Relaxed structures from a DFT study of these cases:
- RuO4 adsorbed on a full inhibitor layer of ethanethiol (bound by EtSH → C2H5S* + ½ H2; 6.3 per nm²) on bare Ru(0001)
- the reaction RuO4 → RuO3* + O* at a full inhibitor layer of ethanethiol (bound by EtSH → C2H5S* + ½ H2; 6.3 per nm²) on bare Ru(0001)
- the reaction RuO4 → RuO4* (between the inhibitors) at a full inhibitor layer of ethanethiol (bound by EtSH → C2H5S* + ½ H2; 6.3 per nm²) on bare Ru(0001)
- RuO4 adsorbed on a full inhibitor layer of ethanethiol (bound by EtSH → C2H5S* + ½ H2; 6.3 per nm²), less one molecule per cell, on bare Ru(0001)
- the reaction RuO4 → RuO3* + O* at a full inhibitor layer of ethanethiol (bound by EtSH → C2H5S* + ½ H2; 6.3 per nm²), less one molecule per cell, on bare Ru(0001)

They can include metastable forms and reference structures, such as a clean host or a free molecule. Learned potentials proposed many of the starting structures, and made any amorphous part.

A slab (C20H50O4Ru101S10), relaxed in r2SCAN+rVV10 with the first 50 atoms held:
185
Lattice="13.485 0 0 -6.7425 11.6784 0 0 0 27.5" pbc="T T F"
Ru 0 1.557 6
Ru 2.697 1.557 6
Ru 5.394 1.557 6
Ru 8.091 1.557 6
Ru 10.788 1.557 6
Ru -1.349 3.893 6
Ru 1.348 3.893 6
Ru 4.045 3.893 6
Ru 6.742 3.893 6
Ru 9.439 3.893 6
Ru -2.697 6.229 6
Ru 0 6.229 6
Ru 2.697 6.229 6
Ru 5.394 6.229 6
Ru 8.091 6.229 6
Ru -4.046 8.564 6
Ru -1.349 8.564 6
Ru 1.348 8.564 6
Ru 4.045 8.564 6
Ru 6.742 8.564 6
Ru -5.394 10.9 6
Ru -2.697 10.9 6
Ru 0 10.9 6
Ru 2.697 10.9 6
Ru 5.394 10.9 6
Ru 1.348 0.779 8.126
Ru 4.045 0.779 8.126
Ru 6.742 0.779 8.126
Ru 9.439 0.779 8.126
Ru 12.136 0.779 8.126
Ru 0 3.114 8.126
Ru 2.697 3.114 8.126
Ru 5.394 3.114 8.126
Ru 8.091 3.114 8.126
Ru 10.788 3.114 8.126
Ru -1.349 5.45 8.126
Ru 1.348 5.45 8.126
Ru 4.045 5.45 8.126
Ru 6.742 5.45 8.126
Ru 9.439 5.45 8.126
Ru -2.697 7.786 8.126
Ru 0 7.786 8.126
Ru 2.697 7.786 8.126
Ru 5.394 7.786 8.126
Ru 8.091 7.786 8.126
Ru -4.046 10.121 8.126
Ru -1.349 10.121 8.126
Ru 1.348 10.121 8.126
Ru 4.045 10.121 8.126
Ru 6.742 10.121 8.126
Ru -0.021 1.558 10.229
Ru 2.691 1.563 10.238
Ru -1.357 3.896 10.227
Ru 1.347 3.904 10.232
Ru 4.044 3.892 10.235
Ru 6.736 3.898 10.213
Ru 9.441 3.863 10.235
Ru -2.668 6.228 10.233
Ru -0.007 6.225 10.221
Ru 2.7 6.219 10.235
Ru 5.394 6.235 10.239
Ru 8.069 6.265 10.228
Ru -1.359 8.569 10.237
Ru 1.354 8.568 10.219
Ru 4.038 8.571 10.218
Ru 6.732 8.575 10.242
Ru -2.694 10.9 10.245
Ru -0.007 10.912 10.228
Ru 8.069 1.538 10.257
Ru 10.802 1.538 10.256
Ru 5.418 1.569 10.255
Ru -4.056 8.556 10.251
Ru -5.415 10.892 10.275
Ru 2.713 10.893 10.267
Ru 5.375 10.91 10.304
Ru 9.394 5.478 12.209
Ru 1.352 0.791 12.296
Ru 3.995 0.777 12.293
Ru 9.416 0.882 12.298
Ru 0.003 3.112 12.255
Ru 5.429 3.111 12.297
Ru 2.716 3.153 12.313
Ru 1.353 5.439 12.287
Ru 4.041 5.424 12.317
Ru 6.768 5.439 12.281
Ru -2.71 7.799 12.306
Ru -0.012 7.792 12.266
Ru 2.702 7.786 12.267
Ru 5.397 7.767 12.292
Ru -1.367 10.096 12.31
Ru 1.345 10.105 12.281
Ru -4.048 10.172 12.327
Ru 8.122 3.135 12.412
Ru 10.76 3.164 12.443
Ru 6.75 10.133 12.355
Ru -1.379 5.42 12.452
Ru 6.71 0.811 12.568
Ru 12.117 0.779 12.577
Ru 8.147 7.783 12.551
Ru 3.968 10.113 12.609
O 9.416 2.326 13.711
O 8.155 4.735 13.764
O -2.401 4.474 13.963
S 0.028 10.694 14.047
S -0.011 1.873 14.126
S 0.015 6.397 14.056
S 6.62 8.528 14.058
S 5.84 2.1 14.332
S 3.512 4.216 14.275
S -3.835 7.27 14.254
S 3.489 8.454 14.3
S -3.311 11.322 14.258
S 4.125 11.63 14.332
Ru 9.602 5.098 15.057
H 2.327 1.475 15.345
H 6.986 3.924 15.321
H 5.591 6 15.272
H 7.973 2.471 15.433
H -0.849 3.697 15.398
H 1.416 4.428 15.429
H 2.314 5.947 15.434
H 1.352 8.457 15.374
H -2.88 8.994 15.546
H -4.621 9.117 15.54
C 2.425 0.421 15.602
H 11.627 2.284 15.623
C -0.826 2.635 15.633
C 6.969 2.871 15.578
C 2.399 4.872 15.584
H 7.324 5.976 15.611
H -1.8 6.169 15.571
H -1.046 7.77 15.644
C 2.309 8.907 15.639
H 2.198 9.989 15.62
H -5.308 11.642 15.58
C -0.848 6.699 15.671
C -3.794 8.429 15.713
H 5.913 0.286 15.807
C 6.407 7.918 15.803
H 5.085 10.016 15.81
C 5.054 11.097 15.844
C -0.072 11.182 15.839
H 6.075 11.469 15.754
C 6.373 6.419 15.911
H 5.439 8.322 16.085
H 0.895 11.643 16.053
H 7.177 8.391 16.41
H -1.465 9.737 16.61
O 9.639 4.647 16.696
C -0.473 10.123 16.837
C 3.109 0.241 16.943
C -0.092 2.351 16.925
H 0.924 2.746 16.903
C 2.985 4.523 16.94
H 6.181 6.129 16.95
C -0.138 6.276 16.934
H 3.069 7.345 16.946
H 0.222 9.29 16.897
H 4.087 0.726 16.95
C 6.459 2.699 16.997
H 3.111 3.443 17.047
H -0.012 5.195 16.985
H 0.84 6.742 17.04
C 2.842 8.412 16.974
H 10.987 1.003 17.104
H -0.031 1.287 17.149
H 5.427 3.041 17.089
H 3.967 4.981 17.07
C -3.835 7.777 17.075
H 3.324 11.187 17.141
C 4.334 11.596 17.085
H 8.778 7.136 17.21
H -3.495 10.866 17.193
H 6.509 1.668 17.35
H -2.96 7.157 17.26
H 3.757 8.935 17.258
H 2.503 0.697 17.733
H -0.625 2.836 17.749
H 7.082 3.305 17.661
H 2.334 4.871 17.747
H -0.747 6.575 17.794
H -3.865 8.558 17.841
H 2.116 8.584 17.774
H -0.525 10.587 17.828
H 4.872 11.284 17.986

A slab (C18H45O4Ru101S9), relaxed in r2SCAN+rVV10 with the first 50 atoms held:
177
Lattice="13.485 0 0 -6.7425 11.6784 0 0 0 25" pbc="T T F"
Ru 0 1.557 6
Ru 2.697 1.557 6
Ru 5.394 1.557 6
Ru 8.091 1.557 6
Ru 10.788 1.557 6
Ru -1.349 3.893 6
Ru 1.348 3.893 6
Ru 4.045 3.893 6
Ru 6.742 3.893 6
Ru 9.439 3.893 6
Ru -2.697 6.229 6
Ru 0 6.229 6
Ru 2.697 6.229 6
Ru 5.394 6.229 6
Ru 8.091 6.229 6
Ru -4.046 8.564 6
Ru -1.349 8.564 6
Ru 1.348 8.564 6
Ru 4.045 8.564 6
Ru 6.742 8.564 6
Ru -5.394 10.9 6
Ru -2.697 10.9 6
Ru 0 10.9 6
Ru 2.697 10.9 6
Ru 5.394 10.9 6
Ru 1.348 0.779 8.126
Ru 4.045 0.779 8.126
Ru 6.742 0.779 8.126
Ru 9.439 0.779 8.126
Ru 12.136 0.779 8.126
Ru 0 3.114 8.126
Ru 2.697 3.114 8.126
Ru 5.394 3.114 8.126
Ru 8.091 3.114 8.126
Ru 10.788 3.114 8.126
Ru -1.349 5.45 8.126
Ru 1.348 5.45 8.126
Ru 4.045 5.45 8.126
Ru 6.742 5.45 8.126
Ru 9.439 5.45 8.126
Ru -2.697 7.786 8.126
Ru 0 7.786 8.126
Ru 2.697 7.786 8.126
Ru 5.394 7.786 8.126
Ru 8.091 7.786 8.126
Ru -4.046 10.121 8.126
Ru -1.349 10.121 8.126
Ru 1.348 10.121 8.126
Ru 4.045 10.121 8.126
Ru 6.742 10.121 8.126
Ru 5.401 1.549 10.243
Ru -0.001 1.559 10.224
Ru 8.092 1.556 10.231
Ru -1.344 3.906 10.243
Ru 1.351 3.88 10.249
Ru 4.048 3.884 10.232
Ru 6.745 3.898 10.23
Ru 9.434 3.901 10.238
Ru -2.704 6.223 10.24
Ru 0.011 6.222 10.236
Ru 2.704 6.223 10.243
Ru 5.395 6.22 10.25
Ru 6.752 8.547 10.245
Ru -4.061 8.559 10.229
Ru -1.343 8.569 10.234
Ru 1.359 8.573 10.23
Ru -2.696 10.885 10.243
Ru -0.002 10.893 10.239
Ru 2.705 10.892 10.238
Ru 2.679 1.549 10.283
Ru 10.798 1.533 10.255
Ru 8.093 6.23 10.268
Ru 4.057 8.581 10.259
Ru -5.391 10.918 10.26
Ru 5.386 10.905 10.261
Ru 4.068 0.761 12.275
Ru 6.73 0.754 12.314
Ru 9.442 0.783 12.307
Ru 12.109 0.772 12.331
Ru -0.007 3.142 12.287
Ru 2.704 3.122 12.327
Ru 5.425 3.093 12.285
Ru 8.1 3.075 12.284
Ru 10.772 3.127 12.288
Ru 4.063 5.413 12.315
Ru -1.324 5.451 12.307
Ru 1.381 5.463 12.329
Ru 2.667 7.71 12.3
Ru -2.683 7.819 12.267
Ru -0.039 7.79 12.293
Ru 5.385 7.761 12.303
Ru -4.054 10.134 12.296
Ru -1.333 10.144 12.33
Ru 1.383 10.121 12.307
Ru 6.73 10.1 12.288
Ru 6.749 5.448 12.356
Ru 9.451 5.445 12.353
Ru 8.13 7.794 12.37
Ru 1.382 0.765 12.546
Ru 4.018 10.091 12.611
S -0.117 1.74 14.033
S -1.438 7.109 14.047
S 9.405 2.4 14.058
S 4.188 3.819 14.072
S 5.572 9.224 14.073
S -4.233 11.34 14.248
O 9.614 5.396 14.29
O 6.671 5.52 14.309
S 1.714 6.786 14.259
O 8.205 7.884 14.335
S -0.553 11.292 14.275
S 2.46 9.88 14.363
Ru 8.181 6.215 15.097
H 3.92 6.761 15.233
H 8.462 0.245 15.29
H 0.856 4.256 15.307
H 4.303 0.695 15.358
H -5.423 9.668 15.407
H 10.218 0.105 15.455
H 5.826 1.581 15.505
H -6.264 11.224 15.521
C 5.362 0.602 15.588
H 8.148 3.667 15.644
H 2.983 5.308 15.582
C 2.948 6.388 15.557
H -0.732 8.79 15.553
C -5.301 10.727 15.627
C 2.527 11.259 15.584
H -0.838 4.038 15.715
C -1.154 7.797 15.732
C 0.336 2.222 15.772
C 8.847 2.841 15.771
H 5.815 3.415 15.78
C 4.847 3.908 15.829
H 1.372 1.901 15.888
H 4.134 9.053 15.904
C 5.201 9.272 15.88
C 0.173 3.713 15.964
H 5.036 4.964 16.006
H -3.208 8.389 16.002
H 8.293 1.972 16.132
H -0.385 7.162 16.172
H 5.352 10.308 16.193
H 10.514 4.086 16.271
H 5.816 7.261 16.347
H -0.304 1.634 16.434
C -2.437 7.82 16.528
H 3.674 2.262 16.608
H 10.722 2.385 16.745
C 10.005 3.207 16.667
H -2.821 6.815 16.704
C 5.974 8.277 16.71
H 7.045 8.463 16.724
O 8.192 6.017 16.794
C 3.918 3.296 16.853
H 2.981 3.85 16.938
C 2.505 6.935 16.899
H 2.306 8.005 16.85
H 0.382 3.977 17.006
H -1.445 10.613 16.972
C 2.321 10.758 17.003
C -4.666 10.962 16.981
C -1.152 11.665 16.954
H 1.417 10.151 17.076
H -3.705 10.454 17.059
H 6.638 0.046 17.248
H 2.239 0.344 17.187
H 1.591 6.441 17.239
H 3.159 10.162 17.365
H -2.263 8.285 17.504
H 4.999 0.513 17.709
H 9.635 3.449 17.666
H 3.281 6.76 17.652
H 5.613 8.318 17.742
H 2.211 11.61 17.681
H 4.402 3.308 17.834
H -5.316 10.564 17.766

A slab (C18H45O4Ru101S9), relaxed in r2SCAN+rVV10 with the first 50 atoms held:
177
Lattice="13.485 0 0 -6.7425 11.6784 0 0 0 25" pbc="T T F"
Ru 0 1.557 6
Ru 2.697 1.557 6
Ru 5.394 1.557 6
Ru 8.091 1.557 6
Ru 10.788 1.557 6
Ru -1.349 3.893 6
Ru 1.348 3.893 6
Ru 4.045 3.893 6
Ru 6.742 3.893 6
Ru 9.439 3.893 6
Ru -2.697 6.229 6
Ru 0 6.229 6
Ru 2.697 6.229 6
Ru 5.394 6.229 6
Ru 8.091 6.229 6
Ru -4.046 8.564 6
Ru -1.349 8.564 6
Ru 1.348 8.564 6
Ru 4.045 8.564 6
Ru 6.742 8.564 6
Ru -5.394 10.9 6
Ru -2.697 10.9 6
Ru 0 10.9 6
Ru 2.697 10.9 6
Ru 5.394 10.9 6
Ru 1.348 0.779 8.126
Ru 4.045 0.779 8.126
Ru 6.742 0.779 8.126
Ru 9.439 0.779 8.126
Ru 12.136 0.779 8.126
Ru 0 3.114 8.126
Ru 2.697 3.114 8.126
Ru 5.394 3.114 8.126
Ru 8.091 3.114 8.126
Ru 10.788 3.114 8.126
Ru -1.349 5.45 8.126
Ru 1.348 5.45 8.126
Ru 4.045 5.45 8.126
Ru 6.742 5.45 8.126
Ru 9.439 5.45 8.126
Ru -2.697 7.786 8.126
Ru 0 7.786 8.126
Ru 2.697 7.786 8.126
Ru 5.394 7.786 8.126
Ru 8.091 7.786 8.126
Ru -4.046 10.121 8.126
Ru -1.349 10.121 8.126
Ru 1.348 10.121 8.126
Ru 4.045 10.121 8.126
Ru 6.742 10.121 8.126
Ru 5.404 1.547 10.227
Ru 0.005 1.556 10.231
Ru 8.105 1.555 10.222
Ru -1.338 3.901 10.243
Ru 1.349 3.88 10.245
Ru 4.045 3.878 10.225
Ru 6.753 3.901 10.22
Ru 9.439 3.901 10.232
Ru -2.701 6.224 10.236
Ru 0.013 6.22 10.241
Ru 5.399 6.221 10.248
Ru 6.75 8.548 10.246
Ru -4.064 8.566 10.234
Ru -1.344 8.568 10.239
Ru 1.362 8.565 10.245
Ru -2.705 10.894 10.243
Ru 0.004 10.894 10.223
Ru 2.704 10.89 10.238
Ru 2.676 1.545 10.284
Ru 10.798 1.529 10.255
Ru 2.699 6.224 10.251
Ru 8.095 6.236 10.269
Ru 4.05 8.581 10.263
Ru -5.389 10.922 10.277
Ru 5.383 10.902 10.262
Ru 4.117 0.75 12.305
Ru 6.749 0.747 12.288
Ru 9.439 0.784 12.312
Ru 12.113 0.772 12.332
Ru 0.002 3.147 12.292
Ru 2.713 3.113 12.327
Ru 5.43 3.105 12.253
Ru 8.111 3.078 12.27
Ru 10.775 3.128 12.289
Ru 4.063 5.423 12.301
Ru 9.447 5.444 12.345
Ru -1.34 5.458 12.313
Ru 1.385 5.454 12.343
Ru 2.671 7.702 12.321
Ru -2.68 7.797 12.263
Ru -0.028 7.814 12.303
Ru 5.382 7.764 12.302
Ru -4.051 10.137 12.324
Ru -1.32 10.129 12.266
Ru 1.353 10.124 12.304
Ru 6.723 10.098 12.297
Ru 6.748 5.448 12.362
Ru 8.132 7.795 12.373
Ru 1.405 0.747 12.601
Ru 3.995 10.104 12.62
S -0.146 1.729 14.018
S 4.178 3.796 14.018
S -1.458 7.057 14.047
S 9.399 2.398 14.065
S 5.522 9.21 14.074
S 5.559 0.555 14.255
O 9.56 5.355 14.281
O 6.671 5.474 14.333
S 1.778 6.726 14.308
O 8.184 7.866 14.331
S 2.373 9.918 14.361
S -4.315 11.277 14.369
H -1.992 10.064 14.977
Ru 8.161 6.208 15.12
H -0.223 10.162 15.086
H 4.013 6.52 15.22
H 8.191 0.221 15.294
H 7.796 9.605 15.33
C -1.154 10.693 15.289
H 0.803 4.145 15.431
H 9.947 0.214 15.479
H 8.041 3.694 15.541
H -6.431 11.203 15.515
H 5.663 2.884 15.628
H -0.936 4.047 15.642
H 2.974 5.158 15.632
C 3.022 6.241 15.579
C -5.508 10.636 15.616
C 2.301 11.292 15.591
C 8.7 2.847 15.724
C 0.083 2.15 15.81
C 4.763 3.482 15.758
C -1.999 7.288 15.8
H -2.609 8.194 15.8
H 4.043 8.971 15.867
C 5.108 9.196 15.874
H 8.08 1.999 16.016
C 0.015 3.648 16.001
H -2.65 6.436 15.996
H 1.053 1.735 16.086
H 3.419 1.836 16.059
H 5.035 4.461 16.154
H 5.246 10.224 16.219
H -0.706 1.618 16.347
H 5.738 7.179 16.298
H 10.384 3.999 16.385
H -0.131 8.134 16.494
C 3.715 2.756 16.569
C 9.783 3.158 16.728
H 2.824 3.368 16.727
C 5.88 8.187 16.689
H 6.947 8.387 16.724
C -1.291 11.105 16.743
O 8.289 6.105 16.819
H -0.291 6.402 16.752
C -0.835 7.345 16.759
H 10.437 2.296 16.886
C 2.678 6.837 16.932
H 2.513 7.913 16.875
H -2.239 11.614 16.91
H 6.255 0.108 17.035
C -4.923 10.727 17.012
C 2.142 10.754 17.002
H 0.124 3.891 17.063
H -4.039 10.092 17.108
H 1.297 10.068 17.078
H 2.107 0.068 17.279
H 1.774 6.386 17.341
H 3.034 10.229 17.345
H -1.251 10.229 17.398
H 4.123 2.493 17.55
H 3.494 6.649 17.636
H 9.33 3.435 17.683
H 5.506 8.199 17.717
H -5.657 10.382 17.747
H 1.962 11.583 17.694
H -1.206 7.523 17.773

A slab (C18H45Ru100S9), relaxed in r2SCAN+rVV10 with the first 50 atoms held:
172
Lattice="13.485 0 0 -6.7425 11.6784 0 0 0 25" pbc="T T F"
Ru 0 1.557 6
Ru 2.697 1.557 6
Ru 5.394 1.557 6
Ru 8.091 1.557 6
Ru 10.788 1.557 6
Ru -1.349 3.893 6
Ru 1.348 3.893 6
Ru 4.045 3.893 6
Ru 6.742 3.893 6
Ru 9.439 3.893 6
Ru -2.697 6.229 6
Ru 0 6.229 6
Ru 2.697 6.229 6
Ru 5.394 6.229 6
Ru 8.091 6.229 6
Ru -4.046 8.564 6
Ru -1.349 8.564 6
Ru 1.348 8.564 6
Ru 4.045 8.564 6
Ru 6.742 8.564 6
Ru -5.394 10.9 6
Ru -2.697 10.9 6
Ru 0 10.9 6
Ru 2.697 10.9 6
Ru 5.394 10.9 6
Ru 1.348 0.779 8.126
Ru 4.045 0.779 8.126
Ru 6.742 0.779 8.126
Ru 9.439 0.779 8.126
Ru 12.136 0.779 8.126
Ru 0 3.114 8.126
Ru 2.697 3.114 8.126
Ru 5.394 3.114 8.126
Ru 8.091 3.114 8.126
Ru 10.788 3.114 8.126
Ru -1.349 5.45 8.126
Ru 1.348 5.45 8.126
Ru 4.045 5.45 8.126
Ru 6.742 5.45 8.126
Ru 9.439 5.45 8.126
Ru -2.697 7.786 8.126
Ru 0 7.786 8.126
Ru 2.697 7.786 8.126
Ru 5.394 7.786 8.126
Ru 8.091 7.786 8.126
Ru -4.046 10.121 8.126
Ru -1.349 10.121 8.126
Ru 1.348 10.121 8.126
Ru 4.045 10.121 8.126
Ru 6.742 10.121 8.126
Ru 0.006 1.551 10.235
Ru 5.406 1.554 10.245
Ru 8.105 1.557 10.23
Ru -1.333 3.897 10.243
Ru 1.352 3.865 10.24
Ru 4.045 3.875 10.231
Ru 6.748 3.892 10.224
Ru 9.441 3.897 10.242
Ru -2.682 6.238 10.248
Ru -0.007 6.219 10.231
Ru 2.71 6.224 10.236
Ru 5.394 6.213 10.224
Ru 8.086 6.237 10.244
Ru -4.044 8.56 10.233
Ru 1.36 8.573 10.244
Ru 6.753 8.55 10.237
Ru -2.701 10.89 10.247
Ru 0.002 10.899 10.234
Ru 2.681 1.542 10.294
Ru 10.793 1.535 10.258
Ru -1.349 8.566 10.251
Ru 4.058 8.582 10.254
Ru -5.38 10.921 10.278
Ru 2.708 10.893 10.25
Ru 5.383 10.898 10.259
Ru 4.12 0.745 12.318
Ru 6.742 0.756 12.31
Ru 9.434 0.798 12.328
Ru 12.103 0.77 12.324
Ru 0.005 3.134 12.304
Ru 2.716 3.124 12.336
Ru 5.429 3.127 12.299
Ru 8.118 3.119 12.295
Ru 10.767 3.158 12.3
Ru 1.335 5.436 12.282
Ru -1.393 5.464 12.34
Ru 4.072 5.452 12.306
Ru 6.782 5.478 12.268
Ru 9.407 5.472 12.282
Ru 2.683 7.72 12.299
Ru 5.441 7.746 12.302
Ru -2.698 7.768 12.348
Ru 0.026 7.792 12.307
Ru 8.106 7.759 12.283
Ru -4.044 10.106 12.34
Ru -1.321 10.107 12.273
Ru 1.354 10.144 12.315
Ru 6.756 10.074 12.297
Ru 1.412 0.727 12.623
Ru 3.997 10.121 12.624
S -0.173 1.683 14.003
S 4.123 3.907 14.026
S 1.374 6.898 14.044
S 5.536 9.172 14.04
S 9.412 2.43 14.124
S 5.544 0.627 14.291
S -2.06 6.631 14.297
S 2.403 9.931 14.372
S -4.32 11.209 14.381
H 9.119 5.784 14.573
H -1.951 10.087 14.994
H -0.188 10.244 15.081
C 10.005 5.9 15.221
H 7.858 9.421 15.297
C -1.132 10.745 15.3
H 8.294 0.238 15.432
H 8.071 3.949 15.43
H 5.477 6.592 15.4
H 10.328 4.907 15.529
H 7.045 10.97 15.528
H 10.054 0.145 15.556
H 7.523 2.275 15.565
C 8.4 2.926 15.618
H 0.403 4.044 15.58
C -5.483 10.455 15.607
H -1.322 3.769 15.715
C 2.387 11.255 15.658
C -0.136 1.975 15.83
C 4.438 3.666 15.84
C 1.761 6.792 15.846
C 5.235 8.688 15.792
H 3.224 1.896 15.933
H 5.404 3.163 15.889
H 4.148 8.662 15.863
H 2.227 5.813 15.981
H 6.949 7.376 15.965
H 2.501 7.575 16.015
H -4.148 7.771 16.048
C -0.352 3.448 16.098
C 5.866 7.346 16.089
H 0.835 1.617 16.174
H 12.558 1.349 16.252
H 4.523 4.665 16.272
H 2.384 3.374 16.431
C -3.811 6.793 16.4
H 5.616 9.493 16.423
C 3.336 2.843 16.467
H -0.205 6.213 16.544
H 0.06 7.949 16.486
C 0.536 6.993 16.712
C -1.254 11.131 16.764
C 9.154 2.785 16.924
H -2.192 11.656 16.948
H 10.001 3.469 16.981
H 8.883 6.352 17.015
H -2.931 6.948 17.028
C -4.892 10.54 17
C 2.244 10.611 17.027
H 6.308 0.111 17.066
H 9.533 1.772 17.061
H 5.644 7.05 17.119
H -3.935 10.019 17.052
H 1.367 9.963 17.068
H -0.304 3.653 17.172
H 3.118 10.007 17.281
H -4.724 11.575 17.309
H -1.229 10.241 17.401
H 3.573 2.63 17.515
H -5.566 10.074 17.726
H 8.485 3.01 17.761
H 0.826 6.986 17.767
H 2.129 11.374 17.802

A slab (C18H45O4Ru101S9), relaxed in r2SCAN+rVV10 with the first 50 atoms held:
177
Lattice="13.485 0 0 -6.7425 11.6784 0 0 0 25" pbc="T T F"
Ru 0 1.557 6
Ru 2.697 1.557 6
Ru 5.394 1.557 6
Ru 8.091 1.557 6
Ru 10.788 1.557 6
Ru -1.349 3.893 6
Ru 1.348 3.893 6
Ru 4.045 3.893 6
Ru 6.742 3.893 6
Ru 9.439 3.893 6
Ru -2.697 6.229 6
Ru 0 6.229 6
Ru 2.697 6.229 6
Ru 5.394 6.229 6
Ru 8.091 6.229 6
Ru -4.046 8.564 6
Ru -1.349 8.564 6
Ru 1.348 8.564 6
Ru 4.045 8.564 6
Ru 6.742 8.564 6
Ru -5.394 10.9 6
Ru -2.697 10.9 6
Ru 0 10.9 6
Ru 2.697 10.9 6
Ru 5.394 10.9 6
Ru 1.348 0.779 8.126
Ru 4.045 0.779 8.126
Ru 6.742 0.779 8.126
Ru 9.439 0.779 8.126
Ru 12.136 0.779 8.126
Ru 0 3.114 8.126
Ru 2.697 3.114 8.126
Ru 5.394 3.114 8.126
Ru 8.091 3.114 8.126
Ru 10.788 3.114 8.126
Ru -1.349 5.45 8.126
Ru 1.348 5.45 8.126
Ru 4.045 5.45 8.126
Ru 6.742 5.45 8.126
Ru 9.439 5.45 8.126
Ru -2.697 7.786 8.126
Ru 0 7.786 8.126
Ru 2.697 7.786 8.126
Ru 5.394 7.786 8.126
Ru 8.091 7.786 8.126
Ru -4.046 10.121 8.126
Ru -1.349 10.121 8.126
Ru 1.348 10.121 8.126
Ru 4.045 10.121 8.126
Ru 6.742 10.121 8.126
Ru 10.794 1.534 10.245
Ru 0 1.56 10.212
Ru -1.342 3.901 10.235
Ru 1.346 3.887 10.239
Ru 4.056 3.871 10.243
Ru 6.741 3.882 10.217
Ru -2.702 6.227 10.236
Ru 0.011 6.218 10.241
Ru 2.7 6.232 10.241
Ru 6.753 8.544 10.246
Ru -4.071 8.553 10.232
Ru -1.343 8.57 10.24
Ru 1.36 8.571 10.23
Ru -5.39 10.923 10.244
Ru -2.687 10.885 10.24
Ru -0.007 10.888 10.232
Ru 2.708 10.89 10.232
Ru 5.386 10.901 10.243
Ru 2.678 1.548 10.275
Ru 5.406 1.572 10.273
Ru 8.1 1.555 10.251
Ru 9.428 3.901 10.268
Ru 5.4 6.217 10.27
Ru 8.082 6.215 10.26
Ru 4.058 8.579 10.265
Ru 6.738 0.699 12.312
Ru 4.068 0.769 12.289
Ru 9.441 0.775 12.311
Ru 12.116 0.776 12.311
Ru -0.006 3.137 12.28
Ru 2.687 3.126 12.305
Ru 10.777 3.147 12.288
Ru -1.336 5.442 12.307
Ru 4.041 5.448 12.307
Ru 1.392 5.459 12.336
Ru 2.659 7.712 12.301
Ru 5.412 7.748 12.336
Ru -2.685 7.814 12.274
Ru -0.027 7.785 12.306
Ru -4.037 10.134 12.271
Ru -1.323 10.147 12.341
Ru 1.395 10.124 12.293
Ru 6.724 10.11 12.271
Ru 8.174 3.04 12.357
Ru 5.385 3.083 12.411
Ru 6.732 5.496 12.359
Ru 9.492 5.459 12.358
Ru 8.124 7.852 12.389
Ru 1.355 0.772 12.532
Ru 4.037 10.116 12.596
O 6.832 3.87 13.523
S -0.212 1.729 14.02
S -1.436 7.056 14.03
S 9.55 2.309 14.139
S 3.957 3.867 14.061
S 5.608 9.308 14.081
S -4.092 11.452 14.131
O 9.402 5.399 14.344
S 1.794 6.788 14.308
S 2.478 9.885 14.332
S -0.478 11.246 14.32
O 8.392 8.062 14.35
Ru 7.85 6.332 14.543
H 5.72 1.687 15.185
H 4.009 6.211 15.198
H -5.498 10.008 15.314
H 8.476 0.217 15.4
H 4.375 0.592 15.421
H -1.456 4.054 15.387
H 0.285 4.269 15.429
C 5.451 0.691 15.527
H 8.194 3.776 15.472
C 3.174 6.824 15.528
H 3.497 7.863 15.471
O 6.606 5.867 15.622
H 7.775 2.082 15.708
C 8.602 2.789 15.664
C -4.927 10.862 15.667
C 2.483 11.156 15.664
H 3.462 11.637 15.667
C -0.362 2.24 15.801
C -1.271 7.507 15.801
H -1.121 8.591 15.788
C -0.546 3.739 15.902
C 4.243 3.703 15.89
C 5.454 9.72 15.878
H 5.222 3.242 15.998
H 5.829 10.742 15.959
H -5.596 11.655 15.999
H 3.013 1.937 16.112
H -0.343 7.031 16.125
H 4.385 9.726 16.055
H 12.265 1.683 16.186
H -3.39 7.53 16.216
H 0.544 1.898 16.303
H 4.331 4.716 16.268
H -3.141 9.838 16.3
H 2.172 3.455 16.414
C 3.12 2.932 16.545
H -2.609 5.991 16.564
C -2.478 7.073 16.604
H 7.201 8.631 16.593
H 5.695 7.75 16.725
C -3.924 10.466 16.728
H 10.282 3.482 16.819
C 6.139 8.741 16.806
C 9.466 2.764 16.904
C 2.661 6.515 16.922
H 1.161 9.99 16.903
C 5.896 0.428 16.951
H -0.609 4.035 16.955
H 2.206 5.525 16.987
C 2.14 10.467 16.974
H 6.955 0.634 17.099
H 9.89 1.775 17.091
H 1.907 7.246 17.222
H 2.861 9.692 17.242
H -1.029 11.07 17.242
H -3.457 11.334 17.194
H -4.425 9.891 17.511
H 5.334 1.072 17.635
H 3.308 2.832 17.618
H 3.481 6.56 17.647
H -2.35 7.375 17.648
H 8.862 3.043 17.772
H 6.025 9.097 17.835
H 2.109 11.191 17.794
